Relaxed point defects in AgHgS (P21/c)

Each is one defect in a periodic cell, named by the atoms that it adds and removes. Nearby atoms may have rearranged, and its site needn't be the most stable one. Unless it was free, the lattice is the bulk crystal's, which may come from another functional.

One Ag vacancy (Ag23Hg24S24), relaxed in r2SCAN:
71
Lattice="0 10.1895 0 12.4981 0 1.0106 15.2589 0 -12.2614" pbc="T T T"
Hg 15.816 5.924 -11.648
Hg 15.893 1.03 -11.396
Hg 20.058 5.915 -11.358
Hg 20.046 0.966 -11.096
Hg 24.311 5.906 -10.886
Hg 24.189 0.913 -10.735
S 16.947 3.003 -10.53
S 12.956 7.422 -10.379
S 17.053 7.365 -10.129
S 21.099 2.706 -9.756
S 21.226 7.41 -9.824
S 25.315 2.631 -9.463
Ag 15.307 8.979 -9.534
Ag 15.003 3.572 -9.187
Ag 19.259 8.748 -9.154
Ag 18.871 3.518 -8.951
Ag 23.434 8.766 -8.902
Ag 11.811 6.181 -8.622
Ag 12.365 0.956 -8.485
Ag 23.274 3.539 -8.509
Ag 15.89 6.238 -8.31
S 10.1 0.027 -8.096
Ag 20.14 6.114 -8.074
Ag 20.341 1.173 -7.961
S 14.692 0.423 -7.842
S 9.879 4.985 -7.728
S 14.056 4.928 -7.361
S 18.412 10.043 -7.246
S 18.221 5.023 -7.065
Hg 11.171 8.559 -6.648
Hg 11.167 3.418 -6.388
Hg 15.482 8.785 -6.43
Hg 15.372 3.394 -6.021
Hg 19.652 8.468 -5.9
Hg 19.449 3.439 -5.722
Hg 8.271 1.604 -5.432
Hg 8.406 6.743 -5.414
Hg 12.477 1.553 -5.128
Hg 12.472 6.854 -5.136
Hg 16.599 6.937 -4.917
Hg 16.714 1.554 -4.761
S 9.479 10.12 -4.142
S 9.369 5.131 -3.856
S 13.605 10.013 -3.842
S 13.514 5.3 -3.573
Ag 7.224 3.954 -3.377
S 17.831 10.029 -3.435
S 17.689 5.368 -3.344
Ag 7.498 9.057 -3.165
Ag 11.556 3.896 -3.044
Ag 15.733 3.97 -2.821
Ag 11.603 9.095 -2.764
Ag 4.614 1.4 -2.664
Ag 4.177 6.54 -2.474
Ag 15.751 9.117 -2.498
Ag 8.695 1.429 -2.321
Ag 8.389 6.472 -2.075
Ag 12.934 1.386 -2.007
S 2.525 2.475 -2.001
Ag 12.504 6.517 -1.708
S 2.264 7.839 -1.651
S 6.656 2.466 -1.449
S 6.459 7.785 -1.343
S 10.839 2.377 -1.199
S 10.594 7.858 -0.915
Hg 3.456 4.171 -0.503
Hg 3.482 9.362 -0.215
Hg 7.746 4.175 -0.087
Hg 7.644 9.304 0.133
Hg 11.767 4.172 0.175
Hg 11.839 9.343 0.574
